Relaxed surfaces of BiAl2S4 (P4/nnc)

Miller indices refer to the conventional cell with roughly a = 7.5 Å, c = 11.9 Å. A slab's termination, or an adsorbate's site, needn't be the most stable one. Unless it was free, the lattice is the bulk crystal's, which may come from another functional.

A (100) slab (16 Al, 8 Bi and 32 S atoms), relaxed in r2SCAN:
56
Lattice="7.6211 0 0 0 11.9434 0 0 0 28.3386" pbc="T T F"
S 6.459 1.548 7.184
S 1.162 10.396 7.184
S 1.274 4.539 7.415
S 6.347 7.404 7.415
Al 0 0 8.278
Al 7.583 2.94 8.439
Al 0.039 9.004 8.439
Al 0 5.972 8.618
Bi 3.766 4.401 8.684
Bi 3.855 7.543 8.684
S 1.215 1.457 9.652
S 6.406 10.486 9.652
S 6.427 4.433 9.755
S 1.194 7.511 9.755
S 5.024 1.49 11.048
S 2.643 4.465 11.046
S 4.978 7.479 11.046
S 2.597 10.453 11.048
Bi 0.031 1.561 12.102
Bi 7.59 10.382 12.102
Al 3.811 0 12.246
Al 3.874 2.957 12.309
Al 3.811 5.972 12.333
Al 3.748 8.987 12.309
S 2.583 1.487 13.433
S 5.038 10.456 13.433
S 5.002 4.485 13.501
S 2.619 7.458 13.501
S 6.43 1.487 14.837
S 1.191 10.457 14.837
S 1.228 4.484 14.906
S 6.393 7.459 14.906
Al 0 0 16.006
Al 7.558 3.015 16.03
Al 0.063 8.928 16.03
Al 0 5.972 16.093
Bi 3.78 4.41 16.236
Bi 3.842 7.533 16.236
S 1.168 1.507 17.292
S 6.407 4.481 17.29
S 1.214 7.462 17.29
S 6.454 10.436 17.292
S 5.004 1.539 18.584
S 2.617 10.404 18.584
S 2.596 4.514 18.687
S 5.025 7.429 18.687
Al 3.811 0 19.72
Bi 0.044 1.571 19.654
Bi 7.577 10.372 19.654
Al 3.849 3.032 19.9
Al 3.772 8.912 19.9
Al 3.811 5.972 20.061
S 2.536 1.433 20.924
S 5.085 10.511 20.924
S 4.973 4.424 21.155
S 2.648 7.519 21.155

A (110) slab (16 Al, 8 Bi and 32 S atoms), relaxed in r2SCAN:
56
Lattice="10.7778 0 0 0 11.9434 0 0 0 25.2378" pbc="T T F"
Bi 0.006 4.398 7.769
Bi 10.772 7.545 7.769
S 2.593 1.606 8.166
S 8.185 10.337 8.166
S 8.264 4.534 8.298
S 2.514 7.409 8.298
Al 2.749 0.022 9.743
S 6.384 1.479 9.696
S 4.394 10.464 9.696
Al 8.028 11.922 9.743
S 9.797 1.491 9.892
Al 2.763 2.905 9.913
Al 8.015 9.039 9.913
S 0.981 10.452 9.892
Al 8.013 2.883 10.003
S 4.363 4.508 10.002
S 6.415 7.435 10.002
Al 2.765 9.061 10.003
S 0.968 4.456 10.148
Al 2.7 5.981 10.105
Al 8.078 5.962 10.105
S 9.81 7.487 10.148
S 2.707 1.414 11.61
S 8.071 10.53 11.61
S 8.049 4.406 11.684
S 2.729 7.537 11.684
Bi 0.06 1.559 12.467
Bi 10.718 10.384 12.467
Bi 5.329 4.412 12.77
Bi 5.449 7.531 12.77
S 8.118 1.566 13.554
S 2.682 4.558 13.628
S 8.096 7.385 13.628
S 2.66 10.378 13.554
Al 8.089 0.01 15.133
S 4.421 1.516 15.09
S 6.357 10.428 15.09
Al 2.689 11.934 15.133
S 1.026 1.463 15.235
Al 8.154 3.089 15.235
Al 2.624 8.855 15.235
S 9.752 10.48 15.235
Al 2.626 3.067 15.325
S 6.37 4.481 15.346
S 4.408 7.463 15.346
Al 8.152 8.876 15.325
S 9.783 4.493 15.542
Al 2.639 5.95 15.495
Al 8.138 5.993 15.495
S 0.995 7.451 15.542
S 7.903 1.437 16.94
S 2.875 10.506 16.94
S 2.796 4.366 17.072
S 7.982 7.578 17.072
Bi 5.383 1.574 17.469
Bi 5.395 10.37 17.469

A (210) slab (24 Al, 12 Bi and 48 S atoms), relaxed in r2SCAN with the first 32 atoms held:
84
Lattice="11.9434 0 0 0 17.0413 0 0 0 26.3889" pbc="T T F"
S 4.48 3.329 11.152
S 10.452 3.312 11.202
S 1.492 5.192 11.829
S 7.463 5.209 11.778
S 7.463 1.14 12.246
S 1.492 1.19 12.263
Al 0 6.817 12.342
Al 2.986 6.817 12.342
Al 5.972 6.817 12.342
Al 8.958 6.817 12.342
Bi 4.405 15.337 12.342
Bi 7.539 15.337 12.342
S 1.492 12.443 12.422
S 7.463 12.493 12.439
S 1.492 8.441 12.856
S 7.463 8.424 12.906
S 4.48 10.304 13.533
S 10.452 10.321 13.483
Bi 1.567 3.408 14.047
Bi 10.377 3.408 14.047
S 4.48 6.303 13.967
S 10.452 6.253 13.95
Al 0 11.929 14.047
Al 2.986 11.929 14.047
Al 5.972 11.929 14.047
Al 8.958 11.929 14.047
S 4.48 0.514 14.126
S 10.452 0.564 14.143
S 10.452 13.537 14.61
S 4.48 13.554 14.56
S 1.492 15.417 15.237
S 7.463 15.433 15.187
S 4.41 14.155 7.297
S 10.466 14.341 7.474
Bi 1.535 16.922 7.687
Bi 10.323 16.909 7.709
S 7.479 12.039 8.304
S 1.425 12.06 8.511
Al 5.954 13.596 8.828
Al 3.066 13.609 8.921
S 1.471 2.089 9.002
S 7.509 2.181 8.959
Al 8.831 13.571 9.048
Al 11.926 13.649 9.118
S 7.426 15.258 9.515
S 1.524 15.265 9.652
S 4.481 0.064 10.116
S 10.428 0.039 10.255
Al 5.989 1.78 10.571
Al 8.856 1.79 10.626
S 4.502 13.094 10.572
S 10.4 13.137 10.648
Al 3.09 1.718 10.741
Al 11.931 1.719 10.734
S 4.46 7.442 10.834
S 10.468 7.486 10.752
Bi 1.608 10.349 10.857
Bi 10.401 10.257 10.874
Bi 4.364 8.397 15.532
Bi 7.514 8.489 15.515
S 1.511 11.303 15.555
S 7.447 11.259 15.637
Al 2.882 17.027 15.648
S 7.515 5.608 15.741
Al 5.984 17.026 15.655
S 1.47 5.652 15.816
Al 9.059 16.955 15.763
Al 11.926 16.965 15.818
S 7.487 1.665 16.134
S 1.491 1.64 16.273
S 4.448 3.481 16.737
S 10.489 3.488 16.873
Al 5.989 5.097 17.271
Al 9.084 5.174 17.341
S 10.406 16.564 17.43
S 4.501 16.657 17.387
Al 2.906 5.136 17.468
Al 0.017 5.15 17.561
S 4.547 6.685 17.878
S 10.436 6.706 18.085
Bi 4.436 1.824 18.702
Bi 7.592 1.836 18.68
S 7.449 4.404 18.915
S 1.561 4.59 19.092
